Relaxed crystal structures

CsLaCdS3 (Cmcm), relaxed in HSE06:
{"group": "Cmcm", "cell": {"a": 4.334, "b": 15.611, "c": 11.282}, "sites": [["Cs", "4c", 0, 0.2599, 0.25], ["La", "4a", 0, 0, 0], ["Cd", "4c", 0, 0.5381, 0.25], ["S", "4c", 0, 0.9444, 0.25], ["S", "8f", 0, 0.3836, 0.5576]]}

CsNaCdS2 (I-4m2), relaxed in HSE06:
{"group": "I-4m2", "cell": {"a": 4.441, "c": 14.466}, "sites": [["Cs", "2a", 0, 0, 0], ["Na", "2c", 0, 0.5, 0.25], ["Cd", "2d", 0, 0.5, 0.75], ["S", "4e", 0, 0, 0.3494]]}

LiCd2InS4 (I-42m), relaxed in HSE06:
{"group": "I-42m", "cell": {"a": 5.805, "c": 11.47}, "sites": [["Li", "2a", 0, 0, 0], ["In", "2b", 0, 0, 0.5], ["Cd", "4d", 0, 0.5, 0.25], ["S", "8i", 0.249, 0.249, 0.1191]]}

HgCd2S3 (Cc), relaxed in HSE06:
{"group": "Cc", "cell": {"a": 7.222, "b": 12.508, "c": 7.227, "beta": 109.5}, "sites": [["Hg", "4a", 0, 0.0839, 0], ["Cd", "4a", 0, 0.25, 0.4998], ["Cd", "4a", 0.4989, 0.0831, 0.4997], ["S", "4a", 0.3736, 0.4161, 0.1235], ["S", "4a", 0.3742, 0.2488, 0.6258], ["S", "4a", 0.3766, 0.0835, 0.1258]]}

Na2CdGeS4 (I-4), relaxed in HSE06:
{"group": "I-4", "cell": {"a": 6.318, "c": 10.115}, "sites": [["Na", "2a", 0, 0, 0], ["Na", "2c", 0, 0.5, 0.25], ["Cd", "2b", 0, 0, 0.5], ["Ge", "2d", 0, 0.5, 0.75], ["S", "8g", 0.1975, 0.2793, 0.632]]}
